Relaxed structures: amorphous SiO2/HfO2 with an oxide layer of 50% Ba and 50% Eu

Each slab has the added oxide between SiO2 below and HfO2 above. Learned potentials melted, quenched and relaxed it. DFT then relaxed only its middle, for up to 12 steps.

A slab (Ba4Eu4Hf24O106Si24), relaxed in r2SCAN:
162
Lattice="10.5 0 0 0 10.5 0 0 0 29" pbc="T T F"
O 5.556 5.339 5.032
O 2.915 6.08 5.059
O 3.831 10.454 5.072
O 4.749 7.971 5.153
O 6.627 9.704 5.176
O 1.243 9.675 5.307
Si 4.431 6.442 5.538
O 7.293 3.114 5.585
O 9.223 9.119 5.574
Si 5.069 9.499 5.612
O 1.045 4.351 5.693
O 0.517 7.113 5.691
Si 2.395 0.167 5.87
O 1.891 1.73 5.925
Si 1.555 5.878 5.949
O 9.864 2.401 5.996
Si 6.113 4.17 6.031
Si 0.204 8.68 6.083
Si 7.862 9.688 6.252
Si 0.844 2.901 6.429
O 4.822 3.277 6.503
Si 8.362 2.306 6.562
O 8.015 0.734 6.741
O 4.457 6.346 7.152
O 5.171 9.845 7.211
O 6.718 4.893 7.37
O 2.683 10.059 7.357
O 1.917 5.953 7.53
O 7.599 8.615 7.467
O 0.293 8.938 7.69
O 8.348 3.036 8.033
O 0.941 3.118 8.043
Si 4.509 2.993 8.083
Si 3.371 5.82 8.215
Si 4.021 10.445 8.192
O 3.85 1.557 8.282
Si 7.117 3.914 8.613
O 3.652 4.265 8.632
O 10.02 6.448 8.863
O 5.868 2.987 9.004
Si 0.016 7.997 9.043
Si 7.697 8.971 9.095
O 7.716 0.023 9.621
Si 0.323 2.85 9.555
O 3.436 6.643 9.565
O 9.543 1.83 9.666
O 7.82 4.845 9.73
O 9.153 8.598 9.694
O 4.258 9.938 9.662
O 6.368 8.296 9.813
O 1.358 8.165 9.98
O 10.357 4.258 10.146
Si 9.323 5.527 10.072
Si 8.742 0.825 10.628
O 1.33 2.132 10.646
Si 5.163 9.021 10.624
Si 2.607 7.397 10.712
O 3.921 8.219 11.359
O 9.158 6.22 11.465
O 9.99 0.313 11.603
O 7.662 1.367 11.769
O 5.792 9.923 11.801
O 2.033 6.505 11.9
Si 0.68 1.487 12.024
Si 6.626 0.511 12.735
O 10.311 2.518 12.925
O 1.687 0.8 13.063
Ba 8.609 4.511 13.18
Ba 3.67 9.953 13.45
O 5.515 1.42 13.462
Si 2.109 6.476 13.537
O 7.452 10.119 13.807
O 3.482 5.672 13.878
O 0.835 5.614 14.095
O 2.093 7.983 14.118
Eu 9.278 0.895 14.255
O 6.039 4.944 14.586
O 7.972 2.493 14.694
Si 4.547 5.381 15.099
Eu 5.982 2.627 15.318
Ba 1.887 2.29 15.496
Ba 6.902 7.965 15.637
O 4.054 3.951 15.797
Hf 0.108 5.614 15.937
O 3.559 0.05 15.959
O 10.365 0.061 15.965
O 4.543 6.769 15.986
O 10.26 3.672 16.136
Eu 1.647 9.107 16.058
O 8.915 6.527 16.224
O 0.96 7.152 16.737
O 5.702 1.771 17.596
O 8.401 8.984 17.719
O 8.404 1.8 17.8
O 3.076 8.799 17.847
O 5.632 8.85 17.789
O 0.474 1.798 17.946
O 3.054 1.831 17.864
O 2.905 5.516 17.878
Hf 4.199 0.134 17.954
O 5.681 5.526 17.951
Hf 9.707 3.382 18.1
O 10.466 5.343 18.102
Hf 4.248 7.074 18.143
Hf 9.723 7.401 18.086
O 0.437 9.09 18.071
Hf 9.61 0.182 18.178
Eu 4.237 3.708 18.151
O 8.013 3.862 19.089
O 8.06 7.025 19.249
Hf 6.911 1.846 19.289
Hf 6.924 8.918 19.343
Hf 1.63 5.414 19.445
Hf 1.762 1.858 19.501
Hf 6.851 5.417 19.508
Hf 1.813 8.867 19.547
O 2.889 0.092 19.608
O 8.072 0.124 19.605
O 5.569 0.177 19.732
O 2.687 3.683 19.728
O 2.848 7.121 19.739
O 0.298 0.203 19.934
O 0.221 3.537 19.884
O 5.654 3.567 19.917
O 0.299 7.214 19.864
O 5.541 7.222 19.883
O 1.45 1.897 21.544
O 6.7 1.897 21.542
O 1.451 5.397 21.546
O 6.701 5.398 21.544
O 1.454 8.892 21.549
O 6.702 8.895 21.545
O 4.173 1.905 21.738
O 9.423 1.896 21.736
O 4.172 5.407 21.74
O 9.424 5.4 21.74
O 4.173 8.902 21.739
O 9.425 8.896 21.739
Hf 0.039 0.147 22.027
Hf 5.289 0.153 22.026
Hf 0.039 3.648 22.027
Hf 5.288 3.656 22.026
Hf 0.043 7.148 22.032
Hf 5.291 7.154 22.028
Hf 2.703 1.903 23.128
Hf 7.951 1.896 23.127
Hf 2.703 5.404 23.132
Hf 7.954 5.397 23.129
Hf 2.706 8.901 23.133
Hf 7.954 8.896 23.129
O 1.408 0.153 23.502
O 6.656 0.151 23.501
O 9.098 3.645 23.55
O 1.407 3.653 23.502
O 6.657 3.651 23.5
O 1.412 7.148 23.507
O 6.662 7.149 23.502
O 9.098 0.147 23.551
O 3.849 0.154 23.551
O 3.849 3.655 23.552
O 9.103 7.149 23.557
O 3.855 7.155 23.559

A slab (Ba4Eu4Hf24O106Si24), relaxed in r2SCAN:
162
Lattice="10.5 0 0 0 10.5 0 0 0 29" pbc="T T F"
O 7.792 6.409 5.14
O 5.131 6.697 5.248
O 9.318 0.576 5.253
O 4.4 3.028 5.33
O 6.5 4.325 5.293
O 0.735 9.336 5.277
O 9.634 3.344 5.423
O 1.735 3.892 5.515
O 2.828 7.731 5.537
O 7.236 1.981 5.578
O 10.344 5.91 5.631
Si 6.416 5.857 5.714
Si 8.843 1.992 5.913
Si 5.953 2.95 5.894
O 9.013 8.357 5.893
Si 0.259 4.372 6.034
Si 9.833 9.723 5.989
Si 9.035 6.769 6.095
Si 2.049 9.017 6.135
Si 3.193 3.701 6.243
O 2.794 10.474 6.242
Si 3.943 6.858 6.35
O 3.531 5.275 6.724
O 6.294 5.914 7.344
O 3.059 2.506 7.365
O 9.304 1.963 7.482
O 5.747 2.725 7.483
Si 2.815 0.906 7.595
O 4.352 7.884 7.586
O 1.593 8.544 7.617
O 9.842 10.011 7.59
O 0.318 4.396 7.661
O 8.743 6.346 7.668
Si 10.226 0.905 8.316
O 1.346 0.961 8.286
Si 7.461 5.685 8.446
O 3.918 0.04 8.48
O 7.516 4.09 8.763
Si 4.237 8.961 8.81
Si 6.064 3.311 8.951
Si 0.791 4.837 9.13
Si 1.512 7.989 9.127
O 1.179 6.409 9.157
O 2.113 4.029 9.633
O 4.814 4.166 9.553
O 3.049 8.291 9.711
O 5.559 9.119 9.7
O 9.977 0.946 9.901
O 6.238 2.062 9.939
O 7.464 6.276 9.936
O 10.072 4.33 10.055
O 0.594 8.765 10.134
Si 3.511 4.116 10.588
O 7.725 8.372 10.921
Si 6.433 9.286 11.038
O 7.286 0.187 11.241
Eu 1.268 1.986 11.165
Si 6.995 1.801 11.323
O 8.345 2.645 11.392
O 3.334 2.727 11.408
Eu 9.611 9.649 11.354
Si 9.39 3.91 11.5
Si 8.032 6.693 11.482
O 3.481 5.367 11.581
O 8.542 5.152 11.994
O 9.429 7.419 12.149
Ba 2.779 7.682 12.306
O 5.527 8.942 12.345
O 0.137 3.38 12.361
O 0.772 0.298 12.529
O 6.029 1.988 12.609
O 6.778 6.673 12.579
Si 6.047 7.798 13.496
Ba 3.938 4.413 14.086
O 4.704 7.187 14.123
O 1.077 8.316 14.094
Si 6.379 1.638 14.174
O 7.967 1.347 14.322
Eu 9.563 7.391 14.368
O 7.211 8.38 14.473
Hf 0.779 10.312 14.483
O 5.824 0.233 14.876
O 9.486 9.573 14.982
O 5.716 2.794 15.083
O 10.071 5.605 15.504
O 2.242 5.478 15.628
O 0.31 1.408 15.703
Hf 7.707 10.101 15.659
O 2.349 10.325 15.668
Ba 8.933 3.259 15.905
Ba 3.22 7.908 16.241
Si 0.882 5.52 16.497
Eu 5.137 1.22 16.848
O 7.485 1.24 17.125
Hf 1.492 0.919 17.219
O 7.5 9.121 17.316
O 3.165 1.985 17.456
O 0.592 4.209 17.457
O 0.876 6.862 17.465
O 4.355 9.823 17.694
O 0.645 9.778 18.051
O 7.565 3.797 18.224
O 0.305 1.803 18.723
O 3.969 4.052 18.724
O 3.912 7.269 18.73
O 7.447 6.857 18.801
Hf 7.633 1.916 19.052
O 5.641 1.688 19.208
Hf 7.6 8.74 19.206
Hf 3.641 2.211 19.424
Hf 0.408 3.884 19.421
Hf 3.863 9.175 19.429
O 8.669 0.253 19.544
O 2.582 0.42 19.543
Hf 0.576 7.093 19.459
O 9.722 5.595 19.619
Hf 7.644 5.149 19.671
Hf 0.221 0.025 19.778
O 1.819 5.562 19.826
Hf 3.914 5.622 19.812
O 9.52 8.47 20.043
O 5.76 8.901 20.109
O 2.067 3.085 20.237
O 9.041 3.198 20.155
O 1.969 8.488 20.15
O 5.769 5 20.348
O 0.43 1.797 21.743
O 3.928 1.798 21.743
O 7.429 1.799 21.744
O 0.43 7.049 21.735
O 3.931 7.05 21.735
O 7.432 7.05 21.736
O 0.431 4.324 21.933
O 3.927 4.324 21.93
O 7.429 4.326 21.932
O 0.43 9.576 21.933
O 3.935 9.577 21.932
O 7.434 9.578 21.929
Hf 2.179 3.207 22.225
Hf 5.678 3.21 22.222
Hf 9.179 3.209 22.224
Hf 2.183 8.461 22.215
Hf 5.683 8.461 22.216
Hf 9.181 8.461 22.218
Hf 0.431 0.544 23.326
Hf 3.933 0.544 23.326
Hf 7.432 0.545 23.326
Hf 0.432 5.797 23.32
Hf 3.929 5.797 23.318
Hf 7.43 5.798 23.32
O 2.178 1.837 23.701
O 5.676 1.842 23.699
O 9.182 1.84 23.699
O 2.181 4.647 23.75
O 9.179 4.649 23.747
O 5.678 4.652 23.744
O 2.179 7.09 23.688
O 5.681 7.092 23.69
O 9.183 7.09 23.692
O 2.183 9.895 23.745
O 5.685 9.898 23.748
O 9.179 9.896 23.75

A slab (Ba4Eu4Hf24O106Si24), relaxed in r2SCAN:
162
Lattice="10.5 0 0 0 10.5 0 0 0 29" pbc="T T F"
O 3.676 7.601 5.015
O 3.082 10.198 5.149
O 5.307 5.463 5.23
O 2.122 2.226 5.311
O 2.661 4.949 5.305
O 0.123 4.007 5.506
O 5.762 9.239 5.521
Si 3.829 6.07 5.612
O 0.396 0.261 5.739
Si 4.127 9.036 5.694
O 7.866 4.524 5.764
O 7.292 7.121 5.755
O 8.358 9.813 5.818
Si 1.979 0.696 5.887
O 8.884 2.026 5.864
Si 1.704 3.715 5.868
Si 6.698 5.622 6.111
Si 9.169 3.607 6.189
Si 7.172 8.71 6.187
Si 9.377 0.523 6.317
O 3.804 6.419 7.195
O 4.008 9.13 7.31
O 2.336 0.606 7.482
O 1.901 3.538 7.471
O 6.119 5.39 7.663
O 9.402 3.874 7.774
O 7.287 8.563 7.821
O 9.405 0.626 7.944
O 8.967 6.445 8.058
Si 3.455 10.267 8.306
Si 4.685 5.792 8.386
Si 9.754 5.168 8.679
O 0.86 5.498 8.731
Si 8.414 7.812 8.732
O 4.608 0.813 8.829
Si 2.036 4.381 8.86
O 3.6 4.762 8.98
O 9.713 8.734 8.975
Si 9.652 10.319 9.29
O 2.957 9.493 9.649
O 5.105 6.623 9.668
O 0.547 0.325 9.914
O 7.586 7.584 10.089
O 9.264 4.969 10.216
Si 4.841 1.38 10.341
O 1.657 3.746 10.313
O 8.496 0.005 10.43
O 5.293 9.064 10.428
O 3.887 2.683 10.502
Si 6.004 7.664 10.466
O 6.351 1.914 10.659
Si 3.724 9.393 11.159
Si 1.018 0.278 11.449
Si 2.587 2.966 11.387
O 4.255 0.42 11.531
Si 9.081 4.812 11.832
O 1.652 1.703 11.858
O 2.014 9.62 11.91
O 7.826 3.745 11.98
O 6.196 7.168 12.023
Si 8.602 10.424 12.043
Si 6.899 2.435 12.108
O 10.189 0.126 12.411
O 3.895 8.264 12.37
O 8.684 6.32 12.466
O 7.755 1.134 12.731
O 10.31 4.382 12.721
O 8.121 8.992 12.654
O 3.056 3.491 12.849
Si 7.595 7.432 12.834
O 5.657 2.672 13.118
O 4.894 5.193 13.355
Si 4.486 3.675 13.694
Hf 4.766 7.084 13.832
Ba 0.426 2.48 14.183
Eu 2.288 9.037 14.177
O 6.96 7.371 14.318
O 2.829 6.893 14.481
O 4.415 9.461 14.875
Ba 10.238 6.091 15.146
O 4.194 3.347 15.253
O 1.831 0.485 15.422
O 0.446 8.634 15.396
Ba 7.094 9.838 15.4
O 9.31 0.717 15.515
O 8.116 4.755 15.472
O 5.12 6.442 15.75
O 1.369 3.883 16.127
Eu 3.923 0.709 16.247
Eu 3.166 5.404 16.16
Hf 6.959 6 16.353
Hf 0.2 10.282 16.421
O 8.385 7.445 16.594
Ba 8.268 2.738 17.146
O 5.883 1.352 17.32
O 6.455 4.562 17.824
O 3.282 6.911 17.889
O 3.544 9.733 17.899
Hf 1.242 3.251 18.047
O 10.099 4.467 17.985
O 9.721 9.478 18.039
O 0.146 1.462 18.055
O 6.518 9.429 18.088
O 2.811 1.758 18.176
O 2.967 4.395 18.185
O 6.421 6.995 18.203
Eu 4.781 3.044 18.37
Hf 8.149 8.228 18.432
Hf 4.73 8.126 18.517
O 8.144 1.402 19.395
Hf 3.136 0.286 19.589
Hf 9.858 0.285 19.61
Hf 6.479 0.37 19.575
O 8.473 6.724 19.623
Hf 10.036 5.417 19.713
Hf 6.562 5.52 19.706
Hf 2.925 5.799 19.661
O 1.13 6.613 19.67
O 4.843 1.463 19.897
O 4.683 6.833 20.028
O 1.265 10.086 20.022
O 1.184 3.996 20.068
O 4.89 4.327 20.145
O 4.726 9.454 20.112
O 8.23 9.479 20.132
O 8.174 4.304 20.163
O 2.994 0.173 21.76
O 6.494 0.176 21.755
O 9.985 0.175 21.757
O 2.996 5.425 21.765
O 6.498 5.427 21.767
O 9.987 5.426 21.768
O 2.998 2.896 21.954
O 6.495 2.899 21.959
O 9.993 2.899 21.956
O 2.997 8.146 21.956
O 6.5 8.145 21.959
O 9.996 8.145 21.956
Hf 1.247 4.012 22.245
Hf 4.747 4.012 22.247
Hf 1.246 9.26 22.242
Hf 4.749 9.259 22.24
Hf 8.246 9.261 22.24
Hf 8.245 4.016 22.25
Hf 2.996 1.423 23.343
Hf 6.495 1.421 23.343
Hf 9.992 1.425 23.343
Hf 2.997 6.675 23.348
Hf 6.498 6.674 23.353
Hf 9.996 6.676 23.352
O 1.239 0.128 23.713
O 4.748 0.126 23.713
O 8.241 0.128 23.715
O 1.248 5.378 23.72
O 4.747 5.378 23.722
O 8.244 5.379 23.73
O 1.247 2.569 23.766
O 4.744 2.568 23.773
O 8.244 2.57 23.773
O 1.247 7.821 23.771
O 4.747 7.82 23.771
O 8.249 7.823 23.775

A slab (Ba4Eu4Hf24O106Si24), relaxed in r2SCAN:
162
Lattice="10.5 0 0 0 10.5 0 0 0 30" pbc="T T F"
O 2.317 4.683 5.482
O 10.159 4.002 5.644
O 4.77 3.497 5.675
O 4.715 6.122 5.752
O 7.372 3.883 6.034
Si 3.841 4.795 6.074
O 1.594 2.268 6.255
Si 1.159 3.825 6.27
O 6.919 7.622 6.286
O 6.469 1.469 6.507
O 2.811 0.039 6.628
Si 6.066 3.047 6.558
Si 8.874 3.632 6.596
O 8.157 9.908 6.629
Si 5.41 7.195 6.762
O 4.389 8.449 6.83
O 8.982 2.022 6.889
O 9.612 7.793 7.043
Si 7.846 0.887 7.185
Si 8.081 8.376 7.17
Si 2.26 1.358 7.404
Si 3.17 9.232 7.521
O 3.602 4.779 7.673
O 1.856 8.238 7.688
O 1.033 4.197 7.857
O 8.996 4.578 7.918
O 5.712 3.369 8.13
O 3.384 2.216 8.217
Si 0.318 7.854 8.163
O 5.585 6.609 8.277
O 1.217 0.791 8.507
Si 4.162 3.597 8.616
O 7.567 8.204 8.729
O 7.768 0.681 8.77
Si 10.361 4.846 8.771
O 0.245 6.421 8.937
O 3.718 9.927 8.898
O 10.392 9.069 9.14
Si 6.485 7.253 9.427
Si 0.802 10.286 9.748
O 5.601 0.993 10.082
Si 7.165 1.304 10.133
O 4.07 3.78 10.22
O 9.996 4.153 10.18
Si 4.192 0.225 10.267
O 7.52 2.896 10.286
O 1.876 9.464 10.622
O 10.405 0.69 10.706
O 3.171 1.36 10.796
O 3.401 7.126 10.823
O 6.531 7.007 10.927
Si 8.653 3.737 11.112
O 7.893 0.519 11.366
Si 3.221 2.883 11.375
Si 3.03 8.545 11.375
O 4.354 9.552 11.361
O 1.797 3.499 11.586
Si 9.398 0.975 11.916
O 8.418 5.016 11.993
O 9.32 2.597 12.124
Ba 4.734 5.802 12.643
Eu 0.385 4.754 12.653
O 0.18 7.114 12.675
Ba 8.418 8.194 12.697
O 4.1 2.985 12.771
O 2.57 8.478 12.955
O 9.673 0.248 13.29
O 2.223 5.859 13.528
Si 1.538 7.324 13.518
O 3.795 0.681 14.095
O 6.062 7.774 14.062
Si 3.95 2.277 14.304
O 10.436 3.678 14.535
O 1.233 7.893 15.026
Eu 9.184 1.673 15.095
O 2.619 2.843 15.081
O 5.248 2.672 15.174
Eu 4.945 9.609 15.194
Si 6.854 7.253 15.406
O 8.348 7.889 15.374
O 7.006 0.3 15.536
Ba 1.717 0.081 15.745
O 6.483 5.757 15.823
Hf 1.151 3.831 16.044
O 7.848 2.934 16.203
O 1.923 5.69 16.318
O 3.498 7.976 16.29
O 9.658 10.333 16.288
Si 2.019 7.304 16.352
O 6.237 8.242 16.644
O 0.337 2.125 16.727
Hf 6.124 1.783 16.764
Hf 8.059 9.457 16.842
O 4.572 0.531 16.916
O 10.093 4.999 17.165
Hf 8.229 4.322 17.567
O 0.997 7.793 17.577
Eu 5.119 6.495 17.654
O 6.306 3.482 18.145
O 7.167 0.41 18.152
O 1.425 0.094 18.319
O 7.446 6.118 18.295
O 1.613 3.71 18.388
O 2.855 6.319 18.449
Hf 0.88 5.764 18.563
O 8.785 8.809 18.675
Hf 0.3 1.929 18.81
O 9.177 3.106 18.841
Hf 0.388 9.095 19.06
O 4.819 7.841 19.4
Ba 3.903 10.413 19.54
O 9.993 6.745 19.63
O 4.337 2.444 19.744
O 9.839 0.362 19.751
Hf 7.899 0.058 20
Hf 8.052 6.997 19.98
Hf 5.996 3.547 20.09
Hf 2.786 3.582 20.104
O 4.408 5.003 20.159
Hf 3.422 6.833 20.262
O 1.805 8.519 20.372
O 1.544 2.026 20.468
O 1.727 5.346 20.541
O 6.857 1.727 20.597
O 7.028 5.275 20.636
O 7.137 8.78 20.603
O 2.977 0.022 22.222
O 8.228 0.015 22.23
O 2.975 3.523 22.226
O 8.226 3.52 22.229
O 2.97 7.03 22.224
O 8.223 7.019 22.228
O 0.451 0.022 22.417
O 5.702 0.021 22.422
O 0.45 3.523 22.418
O 5.702 3.522 22.423
O 0.446 7.024 22.418
O 5.697 7.022 22.42
Hf 1.567 1.773 22.707
Hf 6.817 1.771 22.715
Hf 1.564 5.275 22.708
Hf 6.814 5.273 22.714
Hf 1.566 8.773 22.706
Hf 6.816 8.771 22.713
Hf 4.23 0.02 23.807
Hf 9.485 0.019 23.809
Hf 4.23 3.521 23.81
Hf 9.482 3.52 23.811
Hf 4.227 7.023 23.808
Hf 9.48 7.021 23.81
O 0.131 1.77 24.23
O 2.938 1.774 24.179
O 5.379 1.771 24.236
O 8.191 1.773 24.185
O 0.129 5.272 24.233
O 2.935 5.277 24.179
O 5.375 5.272 24.236
O 8.188 5.273 24.184
O 0.131 8.772 24.233
O 2.938 8.778 24.18
O 5.378 8.769 24.235
O 8.188 8.771 24.186

A slab (Ba4Eu4Hf24O106Si24), relaxed in r2SCAN:
162
Lattice="10.5 0 0 0 10.5 0 0 0 30" pbc="T T F"
O 1.498 8.148 5.432
O 9.318 9.075 5.534
O 4.139 8.991 5.562
O 6.758 9.815 5.801
O 3.448 6.298 5.852
Si 2.994 7.885 6.035
Si 0.307 8.926 6.223
O 0.81 10.486 6.326
Si 5.265 9.789 6.488
Si 8.231 9.89 6.46
O 5.073 0.924 6.662
O 8.931 0.849 6.852
O 4.364 3.748 6.893
O 0.397 2.699 7.104
Si 3.603 5.219 7.113
Si 0.012 1.104 7.215
Si 4.455 2.186 7.499
O 2.082 4.79 7.543
O 2.825 8.132 7.643
O 10.45 8.149 7.641
O 2.952 1.601 7.698
O 5.263 8.869 7.865
O 8.076 9.159 7.893
Si 1.056 3.74 8.213
O 4.382 6.175 8.22
O 8.307 6.559 8.312
Si 4.171 7.804 8.501
Si 9.045 8.014 8.471
O 0.596 0.721 8.713
O 5.297 2.321 8.898
Si 2.056 1.378 9.031
O 6.665 4.502 9.013
O 10.365 4.466 9.02
O 1.796 2.926 9.414
O 8.241 2.648 9.521
Si 7.463 5.826 9.533
Si 6.595 3.034 9.658
O 9.325 8.387 10.01
O 2.83 0.538 10.138
Si 9.328 3.818 10.12
O 4.019 7.805 10.104
O 6.391 6.781 10.3
O 8.511 5.147 10.58
Ba 7.812 10.271 10.815
Si 4.939 6.816 11.111
O 6.323 2.84 11.218
O 4.313 5.282 11.187
O 5.264 0.383 11.276
O 10.105 3.139 11.342
Si 3.773 0.966 11.43
O 3.543 2.602 11.653
Ba 1.048 8.865 11.784
Si 4.022 4.054 12.242
O 0.125 0.729 12.428
O 8.21 1.698 12.525
O 4.972 7.563 12.491
O 3.122 0.073 12.641
Si 9.803 2.081 12.563
Si 6.756 2.675 12.848
O 7.768 3.991 13.121
O 7.989 6.736 13.097
O 5.288 3.787 13.225
O 2.863 4.577 13.309
Eu 5.161 9.634 13.27
O 7.357 9.31 13.662
O 9.876 8.487 13.77
O 10.315 2.87 13.942
Si 7.828 5.362 13.91
O 1.625 7.036 13.913
O 6.129 1.644 13.956
Si 8.339 8.091 13.979
Si 2.279 5.67 14.409
Ba 2.1 1.161 14.673
O 9.17 5.197 14.889
O 6.631 5.509 14.968
Si 10.218 3.959 15.147
O 1.081 4.869 15.249
O 4.52 9.772 15.311
Eu 4.763 4.174 15.423
O 3.453 6.006 15.49
O 8.322 7.568 15.57
Eu 0.158 7.508 15.677
Ba 6.953 0.155 16.118
O 3.065 2.989 16.162
O 1.696 9.228 16.207
O 9.808 3.186 16.488
Eu 3.766 8.222 16.632
Hf 7.208 6.198 16.805
O 5.939 7.686 16.917
O 9.779 9.538 16.884
O 5.997 4.572 17.245
Si 0.781 10.077 17.255
O 1.227 1.124 17.408
Hf 2.585 2.866 18.069
O 0.216 6.971 18.077
O 4.429 1.827 18.222
O 8.301 4.98 18.247
O 7.611 2.221 18.378
O 4.56 9.753 18.35
Hf 9.417 3.305 18.467
O 7.775 7.334 18.521
O 0.883 4.035 18.606
O 7.664 9.823 18.615
O 4.152 7.243 18.731
Hf 5.797 3.17 18.812
O 3.925 4.201 18.84
O 0.827 9.509 18.788
Hf 9.43 8.534 18.897
Hf 5.946 8.406 18.975
O 9.71 1.7 19.724
O 2.435 1.791 19.838
Hf 0.554 5.756 19.755
Hf 4.249 0.492 19.909
Hf 7.771 0.751 20.003
Hf 4.317 5.807 20.014
Hf 0.922 0.53 20.137
Hf 7.84 5.921 20.089
O 5.965 1.73 20.266
O 9.521 7.081 20.347
O 6.113 4.498 20.364
O 9.466 4.475 20.421
O 2.389 5.574 20.423
O 6.094 6.981 20.375
O 5.955 9.753 20.546
O 9.462 9.813 20.523
O 2.587 9.883 20.599
O 0.755 0.49 22.16
O 4.24 0.483 22.154
O 7.76 0.485 22.159
O 0.756 5.739 22.154
O 4.256 5.735 22.157
O 7.738 5.738 22.159
O 4.249 3.206 22.341
O 7.745 3.212 22.347
O 0.755 8.463 22.346
O 4.253 8.459 22.349
O 0.75 3.216 22.357
O 7.756 8.463 22.356
Hf 2.503 4.33 22.638
Hf 5.995 4.332 22.642
Hf 9.497 4.327 22.64
Hf 2.504 9.58 22.64
Hf 6.003 9.573 22.638
Hf 9.507 9.581 22.646
Hf 0.751 1.744 23.743
Hf 4.247 1.743 23.735
Hf 7.748 1.746 23.737
Hf 0.755 6.996 23.737
Hf 4.252 6.992 23.741
Hf 7.751 6.991 23.743
O 2.499 0.452 24.115
O 5.997 0.452 24.102
O 9.505 0.453 24.117
O 2.504 5.702 24.109
O 5.997 5.7 24.12
O 9.5 5.702 24.106
O 2.504 2.894 24.166
O 5.995 2.892 24.166
O 9.493 2.893 24.165
O 2.502 8.144 24.167
O 6.002 8.142 24.168
O 9.507 8.142 24.169

A slab (Ba4Eu4Hf24O106Si24), relaxed in r2SCAN:
162
Lattice="10.5 0 0 0 10.5 0 0 0 29" pbc="T T F"
O 9.98 6.447 5.037
O 8.835 9.25 5.058
O 1.002 4.284 5.383
O 8.344 1.584 5.464
Si 9.176 7.733 5.675
O 4.013 0.08 5.839
O 3.7 4.014 5.801
O 8.813 4.104 5.778
O 5.351 8.254 5.831
O 2.123 1.965 5.904
Si 10.143 5.045 5.877
O 7.734 7.048 5.868
Si 8.335 0.041 5.987
O 6.27 3.27 6.049
Si 2.203 3.553 6.209
Si 7.845 2.907 6.3
O 1.362 9.98 6.263
O 6.756 10.362 6.326
O 5.545 5.747 6.419
Si 2.582 0.539 6.491
Si 6.294 7.138 6.548
Si 5.262 9.753 6.455
Si 5.084 4.227 6.617
O 10.095 8.07 6.972
O 9.394 0.018 7.242
Si 0.196 9.522 7.328
O 10.331 5.324 7.48
O 1.98 3.914 7.797
O 7.871 2.614 7.915
O 4.989 9.603 8.042
O 2.798 0.661 8.09
O 6.611 7.559 8.096
O 4.756 4.007 8.186
Si 0.583 4.335 8.526
O 10.26 2.956 8.699
O 0.914 9.46 8.776
Si 6.135 8.88 8.944
Si 8.733 2.962 9.204
O 7.279 9.994 9.199
Si 2.149 0.009 9.441
Si 4.219 3.963 9.759
O 8.4 4.449 9.786
O 0.754 4.933 9.991
O 3.291 2.752 10.128
O 3.485 5.424 10.077
O 8.528 1.74 10.201
O 3.591 10.207 10.225
O 5.557 8.46 10.422
Si 7.798 0.346 10.488
O 9.057 7.131 10.45
O 1.226 0.27 10.736
O 2.954 7.907 10.745
O 5.458 3.985 10.895
Si 8.591 5.67 10.859
Eu 0.109 8.674 11.092
Si 4.144 8.972 11.118
Si 3.113 6.375 11.318
O 8.79 9.868 11.272
O 6.492 0.708 11.426
Si 0.664 4.978 11.601
O 7.202 5.73 11.716
O 1.544 6.306 11.896
O 9.627 5.133 12.028
Si 6.401 4.357 12.146
Ba 2.953 1.511 12.185
O 7.363 3.037 12.455
O 1.245 3.763 12.465
O 4.09 6.311 12.563
Ba 7.325 8.466 12.737
O 4.331 9.173 12.701
Si 6.635 1.587 12.836
O 10.127 8.372 13.248
O 5.189 2.058 13.435
O 5.963 4.742 13.68
O 7.385 0.586 13.836
Si 1.203 3.53 14.116
O 0.185 2.25 14.233
O 2.746 3.07 14.301
Eu 3.844 7.419 14.5
Hf 4.576 3.717 14.702
O 0.702 4.731 15.058
Hf 0.105 8.554 15.094
O 3.763 5.399 15.439
Ba 8.228 4.385 15.509
O 1.825 7.625 15.482
O 0.028 10.451 15.549
Si 0.098 1.556 15.732
Ba 6.28 0.164 15.975
O 5.558 2.883 16.12
O 9.157 7.789 16.136
O 5.273 8.178 16.061
O 1.515 2.015 16.383
O 9.312 2.264 16.467
Eu 1.942 5.643 16.782
O 0.028 6.389 18.037
O 7.205 6.384 17.976
O 3.807 6.565 18.049
Hf 5.539 7.669 17.995
O 7.232 8.956 18.012
O 7.496 3.777 18.061
Hf 8.841 7.641 18.139
O 3.644 1.076 18.153
O 7.317 1.155 18.171
Hf 1.935 2.262 18.273
Eu 5.419 2.612 18.328
O 0.18 1.064 18.376
O 3.186 3.91 18.37
O 0.449 3.713 18.477
Hf 9.047 2.479 18.559
O 5.131 9.276 19.14
O 9.253 9.216 19.351
O 1.984 9.369 19.528
Hf 7.252 5.117 19.644
Hf 7.203 10.326 19.578
Hf 0.066 5.285 19.714
Hf 3.845 5.417 19.664
O 5.482 4.203 19.811
Hf 3.656 10.421 19.781
Hf 0.31 10.314 19.878
O 8.961 4.042 19.987
O 8.893 6.58 20.044
O 5.531 6.67 20.045
O 5.524 1.08 20.147
O 1.941 5.948 20.147
O 8.876 1.17 20.162
O 1.991 1.38 20.165
O 0.211 3.07 21.708
O 3.709 3.068 21.712
O 7.214 3.073 21.714
O 0.216 8.319 21.721
O 3.725 8.322 21.719
O 7.22 8.324 21.724
O 0.216 0.545 21.903
O 3.716 0.546 21.909
O 7.216 0.55 21.915
O 0.216 5.798 21.907
O 3.716 5.799 21.907
O 7.215 5.8 21.914
Hf 1.965 1.664 22.193
Hf 5.465 1.664 22.2
Hf 8.967 1.665 22.197
Hf 1.966 6.915 22.202
Hf 5.467 6.916 22.206
Hf 8.967 6.918 22.207
Hf 0.213 4.328 23.291
Hf 3.712 4.329 23.293
Hf 7.214 4.33 23.298
Hf 0.218 9.582 23.299
Hf 3.717 9.581 23.301
Hf 7.217 9.582 23.305
O 1.964 0.232 23.724
O 5.464 0.232 23.729
O 8.971 0.233 23.726
O 1.962 3.039 23.662
O 5.463 3.039 23.667
O 8.965 3.04 23.666
O 1.965 5.479 23.722
O 5.462 5.478 23.729
O 8.967 5.479 23.727
O 1.969 8.29 23.671
O 5.468 8.292 23.675
O 8.968 8.291 23.679
